Relaxed point defects in Ba2In2O5 (Ima2)

Each is one defect in a periodic cell, named by the atoms that it adds and removes. Nearby atoms may have rearranged, and its site needn't be the most stable one. Unless it was free, the lattice is the bulk crystal's, which may come from another functional.

Zr in place of one In atom (Ba20In19O50Zr, charge +1), loosely relaxed in HSE06:
90
Lattice="-8.3544 3.0677 8.9738 8.3544 3.0677 8.9738 -8.3544 9.203 -2.9913" pbc="T T T"
O -2.285 3.366 -0.134
O -6.18 9.448 -0.1
Ba -6.526 6.005 -0.007
Zr -8.354 9.2 -0.027
O -8.243 7.735 1.44
O -8.468 10.666 1.437
O -0.111 1.498 1.522
O -4.19 8.401 2.211
O -6.062 5.825 2.807
O -2.303 5.822 2.824
Ba -1.83 3.202 2.984
Ba -6.525 9.299 3.048
Ba -1.816 9.298 2.983
In -4.183 6.538 3.145
Ba -10.187 9.109 3.053
O 0.14 4.61 4.469
O -8.226 7.648 4.466
O -0.137 7.645 4.486
O -8.487 10.755 4.47
O -4.178 6.96 5.188
O -12.513 11.438 5.178
O 2.296 2.726 5.795
O -6.049 3.386 5.837
O -2.288 3.374 5.788
O -10.657 8.867 5.846
O -6.054 9.527 5.827
In 0 3.055 5.943
O -2.296 9.543 5.857
Ba -1.835 12.178 5.913
Ba -6.539 6.036 5.976
Ba -1.819 6.03 5.979
Ba 1.819 6.24 5.98
In -8.351 9.198 5.965
In -0.004 9.214 5.961
Ba -6.537 12.175 5.993
In -4.166 2.662 6.127
In 4.168 3.464 6.131
In -4.175 8.805 6.151
In -12.533 9.6 6.154
O -8.472 4.564 7.483
O 0.135 4.574 7.458
O -8.214 7.681 7.474
O -0.134 7.714 7.479
O -8.492 10.714 7.472
O 0.109 10.769 7.503
O 4.164 3.883 8.173
O -4.186 8.371 8.191
O -12.547 10.038 8.194
O -2.299 5.818 8.805
O 2.303 6.455 8.827
O -6.006 11.932 8.806
O -10.706 12.61 8.809
Ba -6.517 3.147 8.909
O -6.059 5.782 8.85
In -0.002 6.127 8.937
O -2.175 12.022 8.873
In -8.355 12.27 8.941
Ba -1.817 3.171 8.98
In -8.349 6.122 8.958
Ba -10.178 9.099 8.968
Ba -6.536 9.304 8.974
Ba -1.836 9.256 8.976
In 4.181 5.726 9.135
In -4.181 6.519 9.141
In -12.577 11.878 9.147
In -4.132 12.661 9.137
O -0.139 7.655 10.448
O 0.132 4.629 10.468
O -8.221 7.625 10.476
O -8.487 10.761 10.453
O -8.218 13.772 10.459
O 4.195 5.299 11.178
O -4.168 6.96 11.18
O -4.166 13.071 11.175
O -6.056 9.523 11.81
O -2.296 9.544 11.784
In -8.353 9.209 11.937
In 0.001 9.21 11.923
Ba -1.818 6.031 11.968
Ba -6.516 6.081 11.967
Ba 1.824 6.231 11.959
Ba -6.537 12.168 11.964
In -4.17 8.817 12.125
O -0.127 7.7 13.446
O -8.229 13.835 13.46
O -4.175 8.388 14.165
O -2.297 5.816 14.82
O -6.069 11.969 14.827
In 0.002 6.136 14.912
Ba -1.812 9.291 14.967

Zr in place of one In atom (Ba20In19O50Zr, atomic moments summing to 0.6 μB), loosely relaxed in HSE06:
90
Lattice="-8.3544 3.0677 8.9738 8.3544 3.0677 8.9738 -8.3544 9.203 -2.9913" pbc="T T T"
O -2.27 3.359 -0.129
O -6.185 9.441 -0.095
Ba -6.516 5.997 0
Zr -8.355 9.201 -0.025
O -8.239 7.734 1.446
O -8.471 10.67 1.446
O -0.113 1.5 1.518
O -4.184 8.398 2.205
O -6.075 5.833 2.811
O -2.294 5.821 2.828
Ba -1.837 3.204 2.985
Ba -10.203 9.103 3.049
Ba -6.508 9.302 3.046
Ba -1.82 9.297 2.988
In -4.182 6.53 3.141
O 0.146 4.61 4.467
O -0.14 7.636 4.481
O -8.222 7.65 4.464
O -8.494 10.76 4.461
O -4.179 6.96 5.186
O -12.511 11.432 5.173
O 2.287 2.73 5.796
O -6.058 3.385 5.838
O -2.274 3.369 5.787
O -10.649 8.868 5.846
O -6.066 9.526 5.828
In 0.006 3.067 5.947
O -2.288 9.541 5.864
Ba -1.836 12.174 5.908
Ba -6.534 6.036 5.983
Ba -1.822 6.029 5.98
Ba 1.82 6.243 5.979
In -8.355 9.203 5.958
In -0.011 9.204 5.958
Ba -6.535 12.173 5.99
In -4.165 2.674 6.12
In 4.169 3.455 6.126
In -4.179 8.813 6.143
In -12.534 9.589 6.149
O -8.475 4.563 7.483
O 0.136 4.583 7.466
O -8.212 7.686 7.466
O -0.139 7.719 7.484
O -8.497 10.715 7.468
O 0.113 10.764 7.503
O 4.163 3.891 8.17
O -4.19 8.37 8.186
O -12.545 10.041 8.189
O -2.288 5.819 8.806
O 2.291 6.452 8.825
O -6.024 11.935 8.806
O -10.686 12.611 8.813
Ba -6.514 3.152 8.902
O -6.065 5.784 8.856
In -8.342 6.124 8.947
In -0.003 6.136 8.945
O -2.168 12.026 8.877
In -8.356 12.269 8.943
Ba -1.822 3.174 8.979
Ba -10.179 9.098 8.969
Ba -6.537 9.304 8.975
Ba -1.847 9.255 8.982
In 4.18 5.742 9.131
In -4.178 6.512 9.134
In -12.569 11.889 9.139
In -4.138 12.647 9.133
O 0.135 4.633 10.469
O -8.219 7.616 10.469
O -0.142 7.661 10.456
O -8.492 10.757 10.455
O -8.215 13.771 10.463
O 4.193 5.293 11.175
O -4.166 6.961 11.177
O -4.171 13.076 11.172
O -6.067 9.52 11.811
O -2.287 9.541 11.788
In -8.354 9.201 11.931
In -0.003 9.206 11.934
Ba -1.816 6.036 11.969
Ba -6.512 6.078 11.971
Ba 1.826 6.233 11.959
Ba -6.534 12.164 11.962
In -4.172 8.825 12.118
O -0.129 7.698 13.457
O -8.223 13.828 13.466
O -4.175 8.385 14.162
O -2.285 5.819 14.824
O -6.084 11.975 14.833
In 0.005 6.13 14.92
Ba -1.815 9.293 14.967

Mn in place of one In atom (Ba20In19MnO50, charge +4, atomic moments summing to 1.9 μB), loosely relaxed in r2SCAN:
90
Lattice="-8.3544 3.0677 8.9738 8.3544 3.0677 8.9738 -8.3544 9.203 -2.9913" pbc="T T T"
O -2.343 3.433 -0.229
O -6.076 9.574 -0.143
Ba -6.463 6.087 0.004
In -8.339 9.22 -0.034
O -0.084 1.602 1.479
O -8.224 7.692 1.479
O -8.457 10.725 1.484
O -4.176 8.368 2.162
O -6.081 5.807 2.841
O -2.275 5.805 2.835
In -8.317 6.127 2.953
In -0.037 6.126 2.952
Ba -10.191 9.128 2.982
Ba -6.513 9.288 2.981
Ba -1.841 9.289 2.983
Ba -1.859 3.145 3.056
In -4.177 6.512 3.103
O 0.137 4.63 4.483
O -8.216 7.632 4.482
O -0.138 7.635 4.478
O -8.469 10.755 4.504
O -4.177 6.966 5.136
O -12.53 11.415 5.159
O -6.087 3.369 5.846
O -2.268 3.371 5.841
O -10.635 8.847 5.816
O 2.253 2.755 5.869
Ba 1.877 6.19 5.934
In -0.005 3.074 5.975
Ba -6.508 6.044 5.966
Ba -1.845 6.049 5.968
In -8.395 9.172 5.967
In 0.042 9.176 5.967
O -6.07 9.485 5.981
O -2.284 9.483 5.974
Ba -6.518 12.147 5.99
Ba -1.837 12.145 5.99
In -4.177 2.671 6.126
In 4.176 3.395 6.134
In -4.177 8.8 6.062
In -12.531 9.57 6.108
O -8.415 4.599 7.505
O 0.061 4.602 7.505
O -8.194 7.661 7.494
O -0.158 7.661 7.491
O -8.518 10.703 7.475
O 0.164 10.705 7.477
O -12.531 10.097 8.123
O 4.177 3.88 8.159
O -4.179 8.06 8.182
O -5.595 5.803 8.849
O -2.765 5.802 8.844
O 2.345 6.501 8.753
O -6.091 11.963 8.808
O -2.265 11.961 8.802
O -10.63 12.64 8.822
In -8.368 12.291 8.937
Ba -6.492 3.142 8.984
Ba -1.861 3.145 8.983
In -8.589 6.155 8.951
In 0.236 6.154 8.952
Ba -10.246 9.155 8.978
Ba -6.542 9.314 8.962
Ba -1.809 9.312 8.961
In 4.179 5.709 9.135
Mn -4.179 6.625 9.12
In -12.53 11.931 9.106
In -4.177 12.645 9.109
O -8.209 7.624 10.45
O -0.145 7.625 10.448
O 0.086 4.67 10.454
O -8.484 10.759 10.45
O -8.251 13.789 10.46
O -4.178 7.132 10.759
O -4.176 13.094 11.142
O 4.178 5.304 11.16
O -6.091 9.502 11.772
O -2.264 9.501 11.766
Ba -6.494 6.089 11.99
Ba -1.858 6.091 11.986
Ba 1.857 6.214 12.03
In -4.178 8.95 12.037
Ba -6.516 12.198 11.955
O -0.136 7.695 13.457
O -8.24 13.823 13.478
O -4.178 8.203 13.958
O -2.257 5.82 14.835
O -6.075 11.918 14.795
In 0.005 6.137 14.947
Ba -1.875 9.255 14.905

Mn in place of one In atom (Ba20In19MnO50, charge +2, atomic moments summing to 1.9 μB), loosely relaxed in r2SCAN:
90
Lattice="-8.3544 3.0677 8.9738 8.3544 3.0677 8.9738 -8.3544 9.203 -2.9913" pbc="T T T"
O -2.347 3.43 -0.232
O -6.066 9.569 -0.142
Ba -6.476 6.094 0.015
In -8.34 9.21 -0.022
O -0.098 1.586 1.487
O -8.219 7.684 1.491
O -8.469 10.715 1.494
O -4.175 8.375 2.185
O -6.066 5.791 2.845
O -2.288 5.787 2.839
In -8.316 6.122 2.964
In -0.037 6.122 2.963
Ba -10.175 9.122 2.994
Ba -6.532 9.285 2.994
Ba -1.82 9.285 2.995
Ba -1.845 3.136 3.077
In -4.176 6.513 3.121
O 0.136 4.615 4.49
O -8.215 7.63 4.492
O -0.139 7.629 4.491
O -8.468 10.747 4.509
O -4.176 6.948 5.162
O -12.53 11.418 5.182
O -10.647 8.834 5.824
O 2.266 2.745 5.875
O -6.074 3.375 5.855
O -2.279 3.376 5.85
Ba 1.86 6.194 5.93
In -0.004 3.06 5.983
Ba -6.536 6.039 5.984
Ba -1.819 6.04 5.986
In -8.392 9.172 5.98
In 0.039 9.172 5.979
O -6.061 9.479 5.975
O -2.29 9.478 5.972
Ba -6.532 12.123 6.002
Ba -1.82 12.124 6.001
In -4.176 2.667 6.144
In -4.175 8.776 6.108
In -12.531 9.568 6.126
In 4.177 3.399 6.152
O -8.409 4.59 7.515
O 0.057 4.591 7.515
O -8.192 7.657 7.503
O -0.161 7.659 7.504
O -8.523 10.704 7.482
O 0.169 10.703 7.484
O 4.178 3.855 8.19
O -4.18 8.11 8.219
O -12.528 10.078 8.15
O 2.349 6.502 8.746
O -2.772 5.811 8.845
O -6.078 11.943 8.814
O -2.278 11.942 8.807
O -10.641 12.637 8.825
O -5.598 5.819 8.855
Ba -6.514 3.139 8.988
Ba -1.838 3.141 8.988
In -8.577 6.149 8.959
In 0.226 6.149 8.96
Ba -10.225 9.158 8.988
Ba -6.568 9.292 8.981
Ba -1.791 9.291 8.98
In -8.368 12.277 8.952
In 4.178 5.701 9.145
Mn -4.181 6.642 9.141
In -12.53 11.921 9.122
In -4.177 12.638 9.119
O 0.101 4.654 10.462
O -8.211 7.614 10.464
O -0.141 7.616 10.462
O -8.489 10.753 10.465
O -8.239 13.784 10.469
O -4.177 7.127 10.804
O 4.178 5.305 11.178
O -4.176 13.086 11.158
O -6.085 9.502 11.803
O -2.266 9.502 11.797
Ba -6.524 6.069 11.982
Ba -1.83 6.071 11.98
Ba -6.533 12.189 11.968
Ba 1.849 6.206 12.053
In -4.175 8.927 12.052
O -0.136 7.682 13.463
O -8.24 13.814 13.482
O -4.176 8.231 14.003
O -2.268 5.811 14.844
O -6.063 11.905 14.802
Ba -1.857 9.258 14.906
In 0.004 6.129 14.957

Mn in place of one In atom (Ba20In19MnO50, atomic moments summing to 3.8 μB), loosely relaxed in r2SCAN:
90
Lattice="-8.3544 3.0677 8.9738 8.3544 3.0677 8.9738 -8.3544 9.203 -2.9913" pbc="T T T"
O -2.286 3.38 -0.176
O -6.076 9.532 -0.139
Ba -6.536 6.057 -0.005
In -8.381 9.191 -0.03
O -0.13 1.562 1.489
O -8.244 7.69 1.488
O -8.519 10.704 1.488
O -4.177 8.416 2.187
O -6.065 5.819 2.799
O -2.289 5.819 2.795
Ba -1.83 3.168 2.991
Ba -10.196 9.091 2.995
Ba -6.542 9.297 2.98
Ba -1.811 9.296 2.979
In -4.177 6.534 3.088
O 0.119 4.631 4.487
O -8.213 7.641 4.486
O -0.139 7.641 4.485
O -8.519 10.77 4.481
O -4.177 6.983 5.108
O -12.531 11.43 5.177
O -6.048 3.43 5.828
O -2.305 3.429 5.821
O -10.651 8.843 5.824
O -6.07 9.525 5.847
O -2.282 9.524 5.841
O 2.263 2.758 5.869
In -0.039 3.071 5.952
Ba -6.484 6.086 6.013
Ba -1.869 6.087 6.012
Ba 1.819 6.196 5.979
In -8.37 9.208 5.954
In 0.018 9.207 5.954
Ba -6.546 12.178 5.97
Ba -1.806 12.179 5.97
In -4.176 2.681 6.127
In 4.178 3.421 6.144
In -4.175 8.805 6.104
In -12.531 9.577 6.135
O -8.401 4.59 7.488
O 0.047 4.59 7.488
O -8.214 7.696 7.474
O -0.138 7.696 7.474
O -8.512 10.719 7.459
O 0.159 10.718 7.46
O -4.177 8.089 8.072
O 4.179 3.878 8.184
O -12.531 10.042 8.173
O 2.287 6.446 8.804
O -6.053 11.896 8.798
O -2.303 11.895 8.792
O -10.632 12.598 8.83
In -8.327 12.258 8.945
Ba -6.502 3.202 8.997
Ba -1.853 3.2 8.998
O -5.95 5.99 8.995
O -2.405 5.989 8.99
In -8.353 6.15 8.957
In -0.002 6.149 8.957
Ba -10.171 9.126 8.968
Ba -6.476 9.201 8.974
Ba -1.877 9.201 8.973
In 4.179 5.744 9.118
In -12.531 11.906 9.117
In -4.177 12.646 9.105
Mn -4.177 6.543 9.183
O 0.131 4.629 10.463
O -8.246 7.648 10.466
O -0.108 7.648 10.466
O -8.464 10.758 10.463
O -8.188 13.772 10.463
O -4.176 6.926 11.07
O -4.176 13.1 11.148
O 4.178 5.307 11.162
O -6.062 9.492 11.806
O -2.29 9.491 11.801
Ba -6.518 6.056 11.931
Ba -1.835 6.055 11.933
In -8.365 9.201 11.938
In 0.012 9.202 11.938
Ba 1.832 6.235 11.966
Ba -6.511 12.158 11.969
In -4.176 8.766 12.092
O -0.118 7.699 13.461
O -8.189 13.837 13.455
O -4.176 8.329 14.134
O -2.265 5.823 14.838
O -6.059 11.912 14.802
In 0.04 6.139 14.926
Ba -1.817 9.263 14.953

Mn in place of one In atom (Ba20In19MnO50, charge +1, atomic moments summing to 2.8 μB), loosely relaxed in r2SCAN:
90
Lattice="-8.3544 3.0677 8.9738 8.3544 3.0677 8.9738 -8.3544 9.203 -2.9913" pbc="T T T"
O -2.333 3.42 -0.22
O -6.077 9.543 -0.143
Ba -6.502 6.087 0.006
In -8.36 9.199 -0.024
O -0.122 1.576 1.484
O -8.229 7.683 1.491
O -8.495 10.706 1.493
O -4.177 8.389 2.179
O -6.066 5.798 2.818
O -2.289 5.797 2.813
In -0.028 6.122 2.964
Ba -10.182 9.097 2.995
Ba -6.536 9.29 2.995
Ba -1.818 9.287 2.994
Ba -1.845 3.15 3.057
In -4.177 6.522 3.108
O 0.121 4.616 4.487
O -8.209 7.629 4.491
O -0.144 7.629 4.491
O -8.498 10.759 4.495
O -4.176 6.976 5.132
O -12.532 11.413 5.177
O -6.062 3.4 5.845
O -2.291 3.401 5.839
O -10.644 8.839 5.826
O 2.266 2.754 5.877
Ba 1.837 6.196 5.935
O -6.076 9.497 5.892
O -2.277 9.496 5.889
In -0.017 3.064 5.969
Ba -6.497 6.064 6.022
Ba -1.856 6.065 6.022
In -8.379 9.185 5.966
In 0.026 9.184 5.967
Ba -6.537 12.128 5.985
Ba -1.813 12.129 5.986
In -4.176 2.672 6.139
In -4.177 8.796 6.125
In -12.531 9.564 6.13
In 4.178 3.416 6.154
O -8.409 4.593 7.505
O 0.054 4.593 7.506
O -8.199 7.67 7.497
O -0.156 7.669 7.497
O -8.514 10.708 7.473
O 0.162 10.708 7.474
O -4.178 8.134 8.14
O 4.179 3.85 8.2
O -12.532 10.068 8.156
O 2.336 6.488 8.759
O -6.066 11.919 8.806
O -2.289 11.918 8.8
O -10.629 12.607 8.827
O -5.696 5.865 8.922
O -2.667 5.855 8.926
Ba -6.504 3.182 8.99
Ba -1.853 3.179 8.991
In -8.539 6.148 8.955
In 0.187 6.148 8.956
Ba -10.207 9.157 8.979
Ba -6.518 9.247 8.977
Ba -1.834 9.248 8.976
In -8.346 12.266 8.95
In 4.179 5.707 9.134
In -12.53 11.92 9.116
In -4.177 12.637 9.111
Mn -4.179 6.616 9.196
O 0.126 4.642 10.458
O -8.225 7.619 10.461
O -0.129 7.619 10.46
O -8.477 10.75 10.465
O -8.211 13.773 10.469
O -4.174 6.994 11.013
O -4.177 13.094 11.15
O 4.178 5.304 11.172
O -6.075 9.488 11.819
O -2.277 9.49 11.813
Ba -1.835 6.054 11.95
In 0.028 9.19 11.937
Ba -6.518 6.056 11.951
Ba 1.847 6.218 12.032
Ba -6.524 12.162 11.97
In -4.175 8.817 12.09
O -0.12 7.684 13.461
O -8.21 13.825 13.469
O -4.176 8.301 14.107
O -2.267 5.817 14.846
O -6.066 11.908 14.805
In 0.018 6.132 14.944
Ba -1.836 9.263 14.909

Mn in place of one In atom (Ba20In19MnO50, charge +3, atomic moments summing to 1 μB), loosely relaxed in r2SCAN:
90
Lattice="-8.3544 3.0677 8.9738 8.3544 3.0677 8.9738 -8.3544 9.203 -2.9913" pbc="T T T"
O -2.228 3.298 -0.076
O -5.956 9.464 -0.143
Ba -6.539 6.179 -0.004
Mn -8.867 9.168 -0.023
O -8.425 7.94 1.24
O -8.57 10.44 1.233
O -0.2 1.244 1.719
O -4.12 8.409 2.213
O -2.281 5.806 2.824
O -6.142 5.988 2.784
Ba -6.536 9.244 2.861
Ba -1.852 3.205 2.976
Ba -1.797 9.272 2.972
In -4.174 6.543 3.119
Ba -10.255 9.144 3.096
O -8.261 7.668 4.394
O -8.489 10.767 4.388
O 0.146 4.551 4.46
O -0.126 7.59 4.497
O -4.15 6.926 5.169
O -12.513 11.441 5.194
O -6.071 9.493 5.749
O 2.248 2.694 5.768
O -2.234 3.309 5.779
O -6.043 3.425 5.81
O -10.646 8.859 5.834
In -8.324 9.213 5.916
In -0.067 9.163 5.946
O -2.281 9.545 5.932
Ba -1.904 12.204 5.864
In 0.035 3.126 5.991
Ba -1.828 6.022 5.996
Ba -6.502 6.064 5.975
Ba 1.858 6.267 6.004
Ba -6.498 12.153 5.974
In 4.144 3.435 6.084
In -4.188 8.785 6.105
Ba -14.874 12.302 6.125
In -4.167 2.71 6.16
In -12.528 9.597 6.176
O -8.202 7.686 7.42
O -8.46 10.716 7.433
O 0.173 4.634 7.493
O -0.151 7.789 7.52
O -8.461 4.543 7.559
O -0.082 10.975 7.71
O 4.118 3.963 8.106
O -4.233 8.279 8.134
O -12.474 10.006 8.213
O -2.263 5.844 8.836
O 2.301 6.583 8.849
O -6.034 11.857 8.754
O -10.532 12.587 8.842
O -6.113 5.741 8.94
In -8.325 6.148 8.906
O -2.232 12.082 8.918
In -8.303 12.266 8.95
Ba -1.81 3.181 9.006
In 0.04 6.177 8.973
Ba -10.152 9.102 8.964
Ba -1.921 9.182 8.984
Ba -6.515 9.257 8.984
In 4.164 5.79 9.099
In -4.195 6.454 9.142
In -12.421 11.889 9.132
In -4.295 12.764 9.174
O 0.195 4.676 10.497
O -8.215 7.525 10.477
O -0.153 7.729 10.476
O -8.446 10.725 10.459
O -8.147 13.764 10.508
O 4.173 5.314 11.144
O -4.166 6.938 11.174
O -4.2 13.107 11.181
O -6.068 9.528 11.825
O -2.287 9.554 11.767
In -8.322 9.161 11.933
Ba -6.502 5.928 11.957
Ba -1.822 6.02 11.999
Ba 1.839 6.333 11.961
In -0.07 9.184 11.983
Ba -6.522 12.159 12.033
In -4.18 8.796 12.106
O -0.13 7.692 13.513
O -8.236 13.827 13.555
O -4.177 8.37 14.142
O -2.275 5.822 14.885
O -6.142 12.075 14.948
In 0.061 6.119 14.968
Ba -1.85 9.265 14.992

Mn in place of one In atom (Ba20In19MnO50, charge +2, atomic moments summing to 1.9 μB), relaxed in HSE06:
90
Lattice="-8.3544 3.0677 8.9738 8.3544 3.0677 8.9738 -8.3544 9.203 -2.9913" pbc="T T T"
O -2.366 3.43 -0.224
O -6.055 9.57 -0.149
Ba -6.486 6.078 0.011
In -8.34 9.212 -0.029
O -0.105 1.586 1.481
O -8.215 7.684 1.483
O -8.469 10.718 1.488
O -4.176 8.381 2.202
O -6.054 5.793 2.839
O -2.3 5.793 2.838
In -8.315 6.123 2.958
In -0.04 6.123 2.958
Ba -10.167 9.109 2.987
Ba -6.54 9.294 2.991
Ba -1.813 9.294 2.992
Ba -1.844 3.151 3.074
In -4.177 6.527 3.141
O 0.134 4.616 4.486
O -8.215 7.631 4.484
O -0.138 7.63 4.486
O -8.471 10.747 4.503
O -4.177 6.934 5.183
O -12.531 11.428 5.202
O -6.063 3.377 5.849
O -2.29 3.378 5.849
O -10.659 8.84 5.82
O 2.282 2.74 5.864
Ba 1.848 6.204 5.926
In -0.001 3.063 5.981
Ba -6.542 6.034 5.979
Ba -1.812 6.034 5.981
In -8.396 9.17 5.973
In 0.043 9.17 5.973
O -6.047 9.477 5.972
O -2.306 9.477 5.975
Ba -6.536 12.11 5.998
Ba -1.819 12.111 5.999
In -4.177 8.755 6.132
In -12.531 9.583 6.143
In -4.176 2.657 6.163
In 4.178 3.42 6.159
O -8.419 4.595 7.51
O 0.067 4.596 7.509
O -8.208 7.656 7.498
O -0.145 7.656 7.498
O -8.523 10.704 7.477
O 0.17 10.704 7.477
O 4.177 3.856 8.197
O -12.53 10.07 8.171
O -4.177 8.107 8.255
O 2.37 6.499 8.75
O -5.588 5.825 8.847
O -2.776 5.818 8.84
O -6.063 11.94 8.807
O -2.291 11.94 8.805
O -10.652 12.639 8.823
In -8.367 12.279 8.945
Ba -6.523 3.157 8.987
Ba -1.83 3.157 8.987
In -8.609 6.149 8.956
In 0.259 6.149 8.956
Ba -10.22 9.146 8.986
Ba -6.581 9.304 8.972
Ba -1.774 9.304 8.972
Mn -4.179 6.631 9.15
In -12.53 11.912 9.138
In -4.177 12.649 9.138
In 4.179 5.686 9.16
O 0.109 4.654 10.455
O -8.221 7.617 10.458
O -0.132 7.616 10.457
O -8.493 10.752 10.457
O -8.239 13.786 10.462
O -4.175 7.088 10.814
O 4.178 5.308 11.191
O -4.177 13.081 11.176
O -6.069 9.502 11.784
O -2.284 9.503 11.782
Ba -6.54 6.063 11.98
Ba -1.813 6.063 11.981
Ba 1.845 6.219 12.049
Ba -6.541 12.176 11.961
In -4.177 8.894 12.058
O -0.133 7.684 13.46
O -8.237 13.814 13.477
O -4.176 8.25 14.022
O -2.28 5.809 14.838
O -6.049 11.907 14.796
Ba -1.846 9.272 14.901
In 0.003 6.13 14.955

Mn in place of one In atom (Ba20In19MnO50, charge +1, atomic moments summing to 2.9 μB), loosely relaxed in HSE06:
90
Lattice="-8.3544 3.0677 8.9738 8.3544 3.0677 8.9738 -8.3544 9.203 -2.9913" pbc="T T T"
O -2.355 3.424 -0.212
O -6.066 9.538 -0.152
Ba -6.508 6.081 0.004
In -8.363 9.201 -0.029
O -0.13 1.574 1.478
O -8.229 7.682 1.485
O -8.496 10.707 1.489
O -4.176 8.393 2.194
O -6.053 5.8 2.81
O -2.3 5.801 2.809
In -0.027 6.123 2.96
Ba -10.178 9.088 2.992
Ba -6.542 9.299 2.991
Ba -1.811 9.298 2.991
Ba -1.841 3.165 3.058
In -4.177 6.532 3.123
O 0.12 4.617 4.485
O -8.213 7.633 4.485
O -0.141 7.633 4.485
O -8.495 10.758 4.49
O -4.176 6.948 5.153
O -12.531 11.425 5.196
O -6.051 3.402 5.842
O -2.303 3.402 5.841
O -10.656 8.848 5.823
O 2.282 2.748 5.865
Ba 1.831 6.212 5.93
O -6.056 9.494 5.886
O -2.297 9.494 5.888
In -0.014 3.065 5.969
Ba -6.515 6.055 6.012
Ba -1.839 6.055 6.013
In -8.379 9.185 5.962
In 0.026 9.185 5.963
Ba -6.538 12.115 5.983
Ba -1.814 12.116 5.983
In -4.177 8.764 6.142
In -12.531 9.581 6.143
In -4.177 2.661 6.156
In 4.178 3.438 6.16
O -8.421 4.598 7.503
O 0.067 4.598 7.503
O -8.211 7.669 7.494
O -0.143 7.668 7.495
O -8.51 10.708 7.469
O 0.157 10.708 7.47
O 4.178 3.851 8.208
O -4.177 8.151 8.161
O -12.531 10.056 8.173
O 2.357 6.491 8.762
O -6.051 11.918 8.799
O -2.302 11.918 8.799
O -10.64 12.605 8.822
O -5.689 5.863 8.909
O -2.671 5.856 8.914
In -8.343 12.268 8.945
Ba -6.514 3.189 8.99
Ba -1.841 3.188 8.991
In -8.575 6.149 8.955
In 0.225 6.149 8.955
Ba -10.201 9.15 8.978
Ba -6.538 9.269 8.971
Ba -1.815 9.269 8.971
In -12.53 11.906 9.13
In -4.177 12.649 9.128
In 4.179 5.692 9.152
Mn -4.179 6.604 9.197
O 0.133 4.641 10.452
O -8.235 7.621 10.454
O -0.118 7.62 10.454
O -8.478 10.75 10.46
O -8.211 13.774 10.463
O -4.176 6.951 11.043
O 4.178 5.309 11.187
O -4.177 13.089 11.166
O -6.06 9.49 11.804
O -2.293 9.492 11.802
Ba -6.534 6.043 11.948
Ba -1.82 6.043 11.947
In 0.028 9.191 11.933
Ba 1.842 6.233 12.032
Ba -6.53 12.154 11.965
In -4.176 8.785 12.091
O -0.12 7.686 13.459
O -8.212 13.825 13.464
O -4.176 8.321 14.12
O -2.282 5.815 14.838
O -6.052 11.915 14.798
In 0.014 6.133 14.942
Ba -1.83 9.28 14.905

Mn in place of one In atom (Ba20In19MnO50, atomic moments summing to 3.8 μB), relaxed in HSE06:
90
Lattice="-8.3544 3.0677 8.9738 8.3544 3.0677 8.9738 -8.3544 9.203 -2.9913" pbc="T T T"
O -2.301 3.384 -0.178
O -6.061 9.53 -0.155
Ba -6.536 6.045 -0.008
In -8.381 9.192 -0.033
O -0.136 1.559 1.483
O -8.238 7.69 1.483
O -8.515 10.705 1.485
O -4.177 8.413 2.2
O -6.053 5.815 2.793
O -2.301 5.816 2.793
Ba -1.826 3.177 2.994
Ba -10.187 9.078 2.989
Ba -6.545 9.311 2.978
Ba -1.809 9.311 2.978
In -4.177 6.54 3.108
O 0.119 4.631 4.483
O -8.216 7.644 4.478
O -0.137 7.644 4.478
O -8.513 10.769 4.476
O -4.177 6.957 5.134
O -12.531 11.453 5.2
O -6.039 3.425 5.827
O -2.315 3.426 5.827
O -10.663 8.853 5.817
O -6.054 9.521 5.839
O -2.299 9.521 5.839
O 2.282 2.754 5.861
In -0.035 3.072 5.949
In -8.371 9.207 5.949
In 0.019 9.207 5.949
Ba -6.506 6.073 6.007
Ba -1.848 6.074 6.008
Ba 1.818 6.212 5.976
Ba -6.543 12.16 5.968
Ba -1.81 12.16 5.97
In -4.177 2.667 6.146
In -4.177 8.78 6.122
In -12.531 9.598 6.145
In 4.177 3.447 6.154
O -8.415 4.591 7.484
O 0.061 4.592 7.484
O -8.219 7.695 7.47
O -0.134 7.696 7.47
O -8.507 10.718 7.455
O 0.154 10.718 7.456
O -4.176 8.138 8.104
O 4.178 3.872 8.198
O -12.531 10.032 8.185
O 2.302 6.451 8.796
O -6.039 11.902 8.793
O -2.314 11.901 8.793
O -10.646 12.598 8.818
In -8.326 12.26 8.94
Ba -6.518 3.211 8.994
Ba -1.836 3.211 8.995
O -5.953 5.985 8.977
O -2.401 5.985 8.976
In -8.364 6.149 8.953
In 0.009 6.149 8.953
Ba -10.171 9.114 8.966
Ba -6.496 9.225 8.966
Ba -1.857 9.224 8.966
In 4.178 5.73 9.131
In -12.53 11.888 9.13
In -4.176 12.657 9.12
Mn -4.177 6.546 9.188
O 0.137 4.627 10.457
O -8.249 7.649 10.46
O -0.104 7.648 10.461
O -8.469 10.759 10.457
O -8.192 13.774 10.459
O -4.177 6.897 11.107
O 4.178 5.312 11.176
O -4.176 13.093 11.164
O -6.048 9.489 11.794
O -2.305 9.489 11.794
Ba -6.53 6.041 11.93
Ba -1.825 6.042 11.93
In -8.365 9.202 11.932
In 0.012 9.202 11.932
Ba 1.827 6.245 11.967
Ba -6.52 12.144 11.962
In -4.176 8.741 12.103
O -8.195 13.836 13.449
O -0.118 7.698 13.456
O -4.176 8.349 14.149
O -2.282 5.821 14.833
O -6.045 11.92 14.792
In 0.036 6.14 14.923
Ba -1.817 9.28 14.949
